Relaxed structures from a DFT study of the reaction O-SiH2(NEt2)* → O-SiH3* + EtN=CHMe (β-hydride elimination; following O-H* + SiH2(NEt2)2 → O-SiH2(NEt2)* + HNEt2; the grafted Si is bonded to one O of the surface) on α-cristobalite SiO2(101) with 4.9 single silanols per nm²

They can include metastable forms and reference structures, such as a clean host or a free molecule. Learned potentials proposed many of the starting structures, and made any amorphous part.

A slab (H18O64Si33), relaxed in r2SCAN+rVV10 with the first 40 atoms held:
115
Lattice="12.8567 0 0 -2.0524 12.6918 0 0 0 27.5" pbc="T T F"
H 7.08 2.814 6
H 3.353 5.987 6
H -0.375 9.16 6
H 8.755 12.333 6
H 1.73 0.184 6.474
H 10.859 3.357 6.474
H 7.132 6.53 6.474
H 3.405 9.703 6.474
O 5.86 1.102 7.332
O 2.133 4.275 7.332
O 11.262 7.448 7.332
O 7.535 10.621 7.332
Si 6.589 2.542 7.355
Si 2.862 5.715 7.355
Si -0.866 8.888 7.355
Si 8.264 12.061 7.355
Si 2.254 0.294 7.843
O 9.266 0.518 7.774
Si 11.383 3.467 7.843
O 5.539 3.691 7.774
Si 7.656 6.64 7.843
O 1.812 6.864 7.774
Si 3.929 9.813 7.843
O 10.942 10.037 7.774
O 0 2.816 7.898
O 9.129 5.989 7.898
O 5.402 9.162 7.898
O 1.675 12.335 7.898
Si 5.232 0.017 8.345
O 2.383 1.84 8.29
Si 1.505 3.19 8.345
O 11.512 5.013 8.29
Si 10.634 6.363 8.345
O 7.785 8.186 8.29
Si 6.907 9.536 8.345
O 4.058 11.358 8.29
O 7.806 2.577 8.414
O 4.078 5.75 8.414
O 0.351 8.923 8.414
O 9.48 12.096 8.414
Si 9.107 1.721 8.851
O 10.408 2.676 8.864
Si 5.378 4.891 8.853
O 6.679 5.848 8.863
Si 1.65 8.065 8.854
O 2.953 9.02 8.864
Si 10.779 11.238 8.853
O -0.774 12.192 8.864
O 5.256 0.651 9.827
O 1.529 3.836 9.822
O 10.664 7.01 9.819
O 6.902 10.169 9.831
O 5.19 4.305 10.347
O 8.927 1.151 10.352
O 1.453 7.494 10.353
O 10.574 10.67 10.351
O 0.083 2.169 11.238
O 9.175 5.369 11.222
O 1.743 11.685 11.248
Si 4.583 0.409 11.268
Si 0.86 3.591 11.263
Si 9.979 6.775 11.255
O 5.455 8.539 11.299
Si 6.251 9.948 11.291
O 3.565 1.62 11.595
O -0.164 4.794 11.596
O 8.975 7.994 11.578
O 5.255 11.174 11.638
Si 9.409 1.389 11.88
Si 5.663 4.525 11.882
Si 1.927 7.691 11.89
Si 11.058 10.874 11.883
O 10.871 0.767 12.143
O 7.137 3.919 12.135
O 3.393 7.072 12.127
O -0.327 10.254 12.1
O 9.533 2.958 12.235
O 5.777 6.093 12.238
O 2.048 9.257 12.274
O -1.668 12.439 12.264
O 5.736 0.431 12.402
Si 12.422 1.132 12.379
O 2.021 3.614 12.39
Si 8.679 4.322 12.363
O 11.133 6.776 12.389
Si 4.934 7.461 12.401
O 7.431 9.968 12.398
Si 1.213 10.633 12.368
Si 3.34 2.745 12.741
Si -0.401 5.914 12.744
Si 8.746 9.095 12.747
O 8.345 0.635 12.837
O 4.613 3.736 12.831
O 0.867 6.912 12.835
O 10.015 10.095 12.842
Si 5.035 12.313 12.768
O -0.203 1.818 13.84
O 8.907 5.008 13.825
O 1.404 11.318 13.838
O 5.105 8.072 13.894
H 0.701 1.775 14.179
O 2.989 2.017 14.157
H 9.811 4.961 14.168
O -0.755 5.188 14.158
H 6.007 8.168 14.224
O 8.419 8.346 14.152
O 4.785 11.642 14.211
H 3.361 1.14 14.305
H -0.374 4.319 14.32
H 8.741 7.444 14.265
H 2.245 11.139 14.273
H 6.705 10.313 15.297
Si 5.526 11.155 15.598
H 4.529 10.38 16.37
H 5.949 12.346 16.37

A slab (H18O64Si33), relaxed in r2SCAN+rVV10 with the first 40 atoms held:
115
Lattice="12.8567 0 0 -2.0524 12.6918 0 0 0 27.5" pbc="T T F"
H 7.08 2.814 6
H 3.353 5.987 6
H -0.375 9.16 6
H 8.755 12.333 6
H 1.73 0.184 6.474
H 10.859 3.357 6.474
H 7.132 6.53 6.474
H 3.405 9.703 6.474
O 5.86 1.102 7.332
O 2.133 4.275 7.332
O 11.262 7.448 7.332
O 7.535 10.621 7.332
Si 6.589 2.542 7.355
Si 2.862 5.715 7.355
Si -0.866 8.888 7.355
Si 8.264 12.061 7.355
Si 2.254 0.294 7.843
O 9.266 0.518 7.774
Si 11.383 3.467 7.843
O 5.539 3.691 7.774
Si 7.656 6.64 7.843
O 1.812 6.864 7.774
Si 3.929 9.813 7.843
O 10.942 10.037 7.774
O 0 2.816 7.898
O 9.129 5.989 7.898
O 5.402 9.162 7.898
O 1.675 12.335 7.898
Si 5.232 0.017 8.345
O 2.383 1.84 8.29
Si 1.505 3.19 8.345
O 11.512 5.013 8.29
Si 10.634 6.363 8.345
O 7.785 8.186 8.29
Si 6.907 9.536 8.345
O 4.058 11.358 8.29
O 7.806 2.577 8.414
O 4.078 5.75 8.414
O 0.351 8.923 8.414
O 9.48 12.096 8.414
Si 9.108 1.721 8.85
O 10.408 2.677 8.862
Si 5.378 4.891 8.853
O 6.679 5.848 8.863
Si 1.65 8.066 8.855
O 2.953 9.02 8.865
Si 10.776 11.238 8.85
O -0.774 12.188 8.865
O 5.258 0.629 9.838
O 1.535 3.834 9.822
O 10.667 7.013 9.819
O 6.91 10.169 9.83
O 8.937 1.151 10.349
O 5.193 4.304 10.347
O 10.541 10.667 10.342
O 1.45 7.508 10.359
O 0.122 2.136 11.233
O 9.188 5.355 11.208
Si 4.607 0.4 11.293
Si 0.875 3.57 11.265
Si 9.987 6.763 11.253
O 5.46 8.54 11.29
Si 6.26 9.948 11.29
O 1.744 11.688 11.296
O 3.596 1.62 11.611
O -0.165 4.758 11.602
O 8.974 7.97 11.59
O 5.27 11.174 11.637
Si 9.426 1.387 11.875
Si 5.674 4.526 11.879
Si 1.924 7.683 11.899
Si 11.052 10.845 11.866
O -0.335 10.199 12.02
O 10.891 0.763 12.132
O 7.148 3.918 12.128
O 3.398 7.074 12.118
O 9.551 2.956 12.235
O 5.787 6.096 12.23
O 2.025 9.24 12.332
O -1.658 12.404 12.268
O 5.763 0.421 12.423
Si 12.444 1.107 12.374
O 2.036 3.606 12.391
Si 8.691 4.315 12.355
O 11.144 6.757 12.384
Si 4.94 7.462 12.39
O 7.439 9.957 12.397
Si 1.183 10.616 12.371
Si -0.398 5.886 12.743
O 8.364 0.64 12.828
Si 3.36 2.747 12.75
O 4.628 3.746 12.838
O 0.876 6.877 12.834
Si 8.746 9.077 12.753
O 10.025 10.066 12.843
Si 5.067 12.303 12.783
O -0.177 1.796 13.833
O 8.916 5.012 13.813
O 1.327 11.342 13.827
O 5.107 8.072 13.883
H 0.731 1.762 14.165
O 3.008 2.028 14.17
H 9.819 4.965 14.157
O -0.757 5.168 14.161
H 6.007 8.171 14.218
O 8.411 8.339 14.163
O 4.916 11.628 14.221
H 3.423 1.176 14.344
H -0.388 4.292 14.321
H 8.715 7.431 14.271
H 1.525 10.777 14.578
H 3.374 10.092 15.546
Si 4.625 10.886 15.635
H 5.751 9.994 15.987
H 4.453 11.913 16.69

A slab (H18O64Si33), relaxed in r2SCAN+rVV10 with the first 40 atoms held:
115
Lattice="12.8567 0 0 -2.0524 12.6918 0 0 0 27.5" pbc="T T F"
H 7.08 2.814 6
H 3.353 5.987 6
H -0.375 9.16 6
H 8.755 12.333 6
H 1.73 0.184 6.474
H 10.859 3.357 6.474
H 7.132 6.53 6.474
H 3.405 9.703 6.474
O 5.86 1.102 7.332
O 2.133 4.275 7.332
O 11.262 7.448 7.332
O 7.535 10.621 7.332
Si 6.589 2.542 7.355
Si 2.862 5.715 7.355
Si -0.866 8.888 7.355
Si 8.264 12.061 7.355
Si 2.254 0.294 7.843
O 9.266 0.518 7.774
Si 11.383 3.467 7.843
O 5.539 3.691 7.774
Si 7.656 6.64 7.843
O 1.812 6.864 7.774
Si 3.929 9.813 7.843
O 10.942 10.037 7.774
O 0 2.816 7.898
O 9.129 5.989 7.898
O 5.402 9.162 7.898
O 1.675 12.335 7.898
Si 5.232 0.017 8.345
O 2.383 1.84 8.29
Si 1.505 3.19 8.345
O 11.512 5.013 8.29
Si 10.634 6.363 8.345
O 7.785 8.186 8.29
Si 6.907 9.536 8.345
O 4.058 11.358 8.29
O 7.806 2.577 8.414
O 4.078 5.75 8.414
O 0.351 8.923 8.414
O 9.48 12.096 8.414
Si 9.108 1.721 8.85
O 10.408 2.677 8.863
Si 5.378 4.891 8.853
O 6.679 5.848 8.863
Si 1.649 8.065 8.855
O 2.953 9.02 8.865
Si 10.776 11.238 8.85
O -0.774 12.189 8.865
O 5.255 0.632 9.836
O 1.535 3.835 9.822
O 10.667 7.015 9.817
O 6.913 10.165 9.831
O 5.194 4.306 10.348
O 10.545 10.667 10.342
O 8.937 1.154 10.352
O 1.447 7.506 10.358
O 0.12 2.143 11.235
O 9.185 5.362 11.211
Si 4.607 0.409 11.293
Si 0.874 3.576 11.265
Si 9.985 6.769 11.252
O 5.455 8.55 11.301
Si 6.26 9.955 11.291
O 1.743 11.698 11.307
O 3.598 1.631 11.609
O -0.165 4.765 11.601
O 8.975 7.98 11.586
O 5.275 11.19 11.625
Si 9.427 1.391 11.877
Si 5.674 4.534 11.88
Si 1.923 7.684 11.896
Si 11.054 10.85 11.867
O -0.334 10.203 12.029
O 10.892 0.768 12.134
O 7.147 3.924 12.132
O 3.396 7.071 12.111
O 9.55 2.961 12.234
O 5.788 6.103 12.228
O 2.027 9.242 12.325
O -1.655 12.409 12.263
O 5.767 0.438 12.416
Si 12.446 1.111 12.375
O 2.034 3.612 12.393
Si 8.69 4.321 12.356
O 11.142 6.764 12.384
Si 4.934 7.465 12.393
O 7.436 9.962 12.402
Si 1.187 10.618 12.376
Si -0.4 5.893 12.741
O 8.367 0.645 12.836
Si 3.36 2.756 12.75
O 4.627 3.756 12.84
O 0.875 6.883 12.837
Si 8.746 9.083 12.752
O 10.023 10.076 12.844
Si 5.066 12.312 12.776
O -0.174 1.795 13.837
O 8.917 5.016 13.815
O 1.339 11.337 13.833
O 5.084 8.063 13.892
H 0.736 1.765 14.165
O 3.011 2.033 14.17
H 9.822 4.971 14.156
O -0.762 5.175 14.159
H 5.979 8.187 14.232
O 8.422 8.338 14.16
O 4.873 11.623 14.203
H 3.438 1.189 14.349
H -0.385 4.304 14.325
H 8.712 7.424 14.257
H 1.476 10.768 14.595
H 6.264 10.068 15.68
Si 5.111 10.996 15.685
H 3.883 10.275 16.093
H 5.369 12.093 16.645

A slab (H18O64Si33), relaxed in r2SCAN+rVV10 with the first 40 atoms held:
115
Lattice="12.8567 0 0 -2.0524 12.6918 0 0 0 27.5" pbc="T T F"
H 7.08 2.814 6
H 3.353 5.987 6
H -0.375 9.16 6
H 8.755 12.333 6
H 1.73 0.184 6.474
H 10.859 3.357 6.474
H 7.132 6.53 6.474
H 3.405 9.703 6.474
O 5.86 1.102 7.332
O 2.133 4.275 7.332
O 11.262 7.448 7.332
O 7.535 10.621 7.332
Si 6.589 2.542 7.355
Si 2.862 5.715 7.355
Si -0.866 8.888 7.355
Si 8.264 12.061 7.355
Si 2.254 0.294 7.843
O 9.266 0.518 7.774
Si 11.383 3.467 7.843
O 5.539 3.691 7.774
Si 7.656 6.64 7.843
O 1.812 6.864 7.774
Si 3.929 9.813 7.843
O 10.942 10.037 7.774
O 0 2.816 7.898
O 9.129 5.989 7.898
O 5.402 9.162 7.898
O 1.675 12.335 7.898
Si 5.232 0.017 8.345
O 2.383 1.84 8.29
Si 1.505 3.19 8.345
O 11.512 5.013 8.29
Si 10.634 6.363 8.345
O 7.785 8.186 8.29
Si 6.907 9.536 8.345
O 4.058 11.358 8.29
O 7.806 2.577 8.414
O 4.078 5.75 8.414
O 0.351 8.923 8.414
O 9.48 12.096 8.414
Si 9.108 1.721 8.849
Si 10.776 11.237 8.849
O 10.409 2.677 8.863
Si 5.378 4.892 8.852
O 6.679 5.849 8.863
Si 1.649 8.065 8.853
O 2.952 9.021 8.865
O -0.773 12.188 8.866
O 5.252 0.635 9.836
O 1.537 3.833 9.824
O 10.67 7.016 9.817
O 6.905 10.171 9.83
O 8.941 1.149 10.35
O 5.198 4.303 10.346
O 10.542 10.66 10.338
O 1.451 7.492 10.351
O 0.136 2.137 11.243
O 9.203 5.356 11.211
Si 4.614 0.417 11.299
Si 0.883 3.572 11.27
Si 9.997 6.766 11.255
O 5.472 8.548 11.313
Si 6.273 9.954 11.298
O 1.767 11.698 11.32
O 3.603 1.633 11.626
O -0.157 4.759 11.61
O 8.983 7.97 11.598
O 5.284 11.18 11.655
Si 9.445 1.385 11.871
Si 5.692 4.531 11.872
Si 1.941 7.673 11.884
Si 11.068 10.837 11.856
O -0.32 10.184 11.999
O 10.908 0.755 12.121
O 7.164 3.914 12.116
O 3.412 7.056 12.096
O 9.571 2.954 12.228
O 5.811 6.1 12.218
O 2.045 9.233 12.298
O -1.637 12.395 12.252
O 5.784 0.453 12.416
Si 12.461 1.095 12.373
O 2.045 3.614 12.396
Si 8.706 4.311 12.352
O 11.157 6.764 12.382
Si 4.947 7.455 12.396
O 7.463 9.97 12.392
Si 1.197 10.603 12.361
Si -0.386 5.894 12.745
O 8.386 0.644 12.835
Si 3.374 2.768 12.761
O 4.647 3.76 12.838
O 0.894 6.879 12.833
Si 8.761 9.083 12.756
O 10.048 10.063 12.844
Si 5.079 12.322 12.782
O -0.164 1.76 13.842
O 8.925 4.998 13.815
O 1.337 11.302 13.829
O 5.079 8.036 13.901
H 0.742 1.721 14.178
O 3.025 2.08 14.195
H 9.826 4.949 14.163
O -0.748 5.193 14.17
H 5.966 8.221 14.229
O 8.426 8.357 14.171
O 4.905 11.646 14.229
H 8.72 7.447 14.285
H -0.327 4.352 14.373
H 3.572 1.343 14.486
H 1.253 10.734 14.598
H 5.266 0.209 15.687
Si 4.121 11.722 15.657
H 3.323 10.491 15.863
H 5.113 11.85 16.746

A slab (H18O64Si33), relaxed in r2SCAN+rVV10 with the first 40 atoms held:
115
Lattice="12.8567 0 0 -2.0524 12.6918 0 0 0 27.5" pbc="T T F"
H 7.08 2.814 6
H 3.353 5.987 6
H -0.375 9.16 6
H 8.755 12.333 6
H 1.73 0.184 6.474
H 10.859 3.357 6.474
H 7.132 6.53 6.474
H 3.405 9.703 6.474
O 5.86 1.102 7.332
O 2.133 4.275 7.332
O 11.262 7.448 7.332
O 7.535 10.621 7.332
Si 6.589 2.542 7.355
Si 2.862 5.715 7.355
Si -0.866 8.888 7.355
Si 8.264 12.061 7.355
Si 2.254 0.294 7.843
O 9.266 0.518 7.774
Si 11.383 3.467 7.843
O 5.539 3.691 7.774
Si 7.656 6.64 7.843
O 1.812 6.864 7.774
Si 3.929 9.813 7.843
O 10.942 10.037 7.774
O 0 2.816 7.898
O 9.129 5.989 7.898
O 5.402 9.162 7.898
O 1.675 12.335 7.898
Si 5.232 0.017 8.345
O 2.383 1.84 8.29
Si 1.505 3.19 8.345
O 11.512 5.013 8.29
Si 10.634 6.363 8.345
O 7.785 8.186 8.29
Si 6.907 9.536 8.345
O 4.058 11.358 8.29
O 7.806 2.577 8.414
O 4.078 5.75 8.414
O 0.351 8.923 8.414
O 9.48 12.096 8.414
Si 9.106 1.722 8.848
O 10.409 2.676 8.864
Si 5.376 4.893 8.854
O 6.68 5.846 8.864
Si 1.648 8.065 8.854
O 2.954 9.017 8.865
Si 10.777 11.238 8.854
O -0.773 12.19 8.865
O 5.269 0.622 9.84
O 1.545 3.824 9.825
O 10.673 7 9.823
O 6.927 10.157 9.834
O 8.914 1.167 10.351
O 5.177 4.332 10.357
O 1.43 7.507 10.355
O 10.548 10.685 10.354
O 9.202 5.35 11.243
Si 4.627 0.378 11.298
O 0.122 2.14 11.253
Si 0.898 3.563 11.273
Si 10.013 6.753 11.267
O 5.488 8.5 11.285
Si 6.281 9.913 11.288
O 1.777 11.661 11.305
O 3.621 1.598 11.621
O -0.133 4.757 11.606
O 9.008 7.967 11.6
O 5.274 11.127 11.631
Si 9.433 1.369 11.869
Si 5.683 4.505 11.886
Si 1.932 7.669 11.885
Si 11.078 10.843 11.876
O 3.411 7.041 12.044
O -0.311 10.195 12.004
O 10.898 0.728 12.064
O 7.161 3.883 12.066
O 9.555 2.928 12.286
O 5.8 6.066 12.306
O 2.049 9.218 12.337
O -1.648 12.399 12.312
O 5.787 0.381 12.427
Si 12.441 1.094 12.374
O 2.063 3.573 12.392
Si 8.694 4.291 12.364
O 11.173 6.736 12.392
Si 4.94 7.429 12.376
O 7.45 9.925 12.406
Si 1.206 10.599 12.396
O 8.392 0.593 12.829
Si 3.385 2.718 12.771
O 4.662 3.705 12.849
Si -0.365 5.873 12.761
O 0.917 6.852 12.844
Si 8.777 9.07 12.764
Si 5.088 12.263 12.771
O 10.053 10.055 12.851
O 8.96 4.912 13.848
O -0.151 1.72 13.856
O 5.162 8.029 13.877
O 1.35 11.188 13.895
H 12.419 2.625 14.028
H 8.664 5.813 14.027
H 4.63 8.789 14.134
H 1.276 12.133 14.057
O 3.151 1.967 14.195
O -0.61 5.105 14.175
O 8.54 8.285 14.173
O 4.959 11.546 14.21
H 2.235 1.949 14.495
H 11.335 5.13 14.488
H 7.643 8.342 14.52
H 7.237 11.349 15.375
Si 5.784 11.497 15.632
H 7.584 0.036 16.414
H 5.289 10.313 16.371
